Relaxed crystal structures

EuCu4As2 (R-3m), relaxed in r2SCAN:
{"group": "R-3m", "cell": {"a": 4.131, "c": 23.012}, "sites": [["Eu", "3a", 0, 0, 0], ["Cu", "6c", 0, 0, 0.1459], ["Cu", "6c", 0, 0, 0.4403], ["As", "6c", 0, 0, 0.2513]]}

La2Cu10H (Amm2), no spin, relaxed in r2SCAN:
{"group": "Amm2", "cell": {"a": 8.207, "b": 5.137, "c": 8.97}, "sites": [["La", "4c", 0.2491, 0, 0], ["Cu", "4c", 0.2547, 0, 0.3396], ["Cu", "4c", 0.2526, 0, 0.669], ["Cu", "4d", 0, 0.2508, 0.2502], ["Cu", "2a", 0, 0, 0.5005], ["Cu", "4e", 0.5, 0.2492, 0.2537], ["Cu", "2b", 0.5, 0, 0.5056], ["H", "2a", 0, 0, 0.1217]]}

LaCu4Al (Cmmm), relaxed in BEEF-vdW:
{"group": "Cmmm", "cell": {"a": 5.369, "b": 8.98, "c": 4.234}, "sites": [["La", "2a", 0, 0, 0], ["Cu", "4i", 0, 0.3368, 0], ["Cu", "4f", 0.25, 0.25, 0.5], ["Al", "2c", 0.5, 0, 0.5]]}

Sr2LaCu4 (R-3m), relaxed in r2SCAN:
{"group": "R-3m", "cell": {"a": 4.3, "c": 34.927}, "sites": [["La", "3a", 0, 0, 0], ["Sr", "6c", 0, 0, 0.1126], ["Cu", "6c", 0, 0, 0.3882], ["Cu", "6c", 0, 0, 0.2783]]}

LaY2Cu4 (Immm), relaxed in r2SCAN:
{"group": "Immm", "cell": {"a": 3.777, "b": 18.73, "c": 4.206}, "sites": [["La", "2c", 0.5, 0.5, 0], ["Y", "4g", 0, 0.1852, 0], ["Cu", "4g", 0, 0.357, 0], ["Cu", "4h", 0, 0.4327, 0.5]]}

CaY2Cu4 (Immm), relaxed in r2SCAN:
{"group": "Immm", "cell": {"a": 3.857, "b": 18.118, "c": 4.161}, "sites": [["Ca", "2c", 0.5, 0.5, 0], ["Y", "4g", 0, 0.1837, 0], ["Cu", "4g", 0, 0.3572, 0], ["Cu", "4h", 0, 0.4334, 0.5]]}

LaLu2Cu4 (Immm), relaxed in r2SCAN:
{"group": "Immm", "cell": {"a": 3.695, "b": 18.188, "c": 4.203}, "sites": [["La", "2c", 0.5, 0.5, 0], ["Lu", "4g", 0, 0.1886, 0], ["Cu", "4g", 0, 0.3518, 0], ["Cu", "4h", 0, 0.4302, 0.5]]}

LuH2 (Fm-3m), no spin, relaxed in r2SCAN:
{"group": "Fm-3m", "cell": {"a": 4.993}, "sites": [["Lu", "4a", 0, 0, 0], ["H", "8c", 0.25, 0.25, 0.25]]}

YH2 (Fm-3m), no spin, relaxed in r2SCAN:
{"group": "Fm-3m", "cell": {"a": 5.201}, "sites": [["Y", "4a", 0, 0, 0], ["H", "8c", 0.25, 0.25, 0.25]]}

Y2ThCu4 (Immm), relaxed in r2SCAN:
{"group": "Immm", "cell": {"a": 3.615, "b": 18.899, "c": 4.235}, "sites": [["Th", "2c", 0.5, 0.5, 0], ["Y", "4g", 0, 0.1845, 0], ["Cu", "4g", 0, 0.361, 0], ["Cu", "4h", 0, 0.4346, 0.5]]}

Y2ThCu4 (Imm2), relaxed in r2SCAN:
{"group": "Imm2", "cell": {"a": 3.698, "b": 4.24, "c": 18.439}, "sites": [["Y", "2b", 0, 0.5, 0], ["Y", "2a", 0, 0, 0.1811], ["Th", "2a", 0, 0, 0.8123], ["Cu", "2a", 0, 0, 0.3622], ["Cu", "2a", 0, 0, 0.6346], ["Cu", "2b", 0, 0.5, 0.4351], ["Cu", "2b", 0, 0.5, 0.5638]]}

Y2ThCu4 (P-1), relaxed in r2SCAN:
{"group": "P-1", "cell": {"a": 7.762, "b": 7.832, "c": 7.78, "alpha": 114, "beta": 113.87, "gamma": 114.56}, "sites": [["Th", "2i", 0.2779, 0.4036, 0.0221], ["Y", "2i", 0.4041, 0.0213, 0.2741], ["Y", "2i", 0.0156, 0.2747, 0.3954], ["Cu", "2i", 0.5627, 0.2229, 0.0631], ["Cu", "2i", 0.2171, 0.0548, 0.5557], ["Cu", "2i", 0.0577, 0.5559, 0.219], ["Cu", "1a", 0, 0, 0], ["Cu", "1h", 0.5, 0.5, 0.5]]}
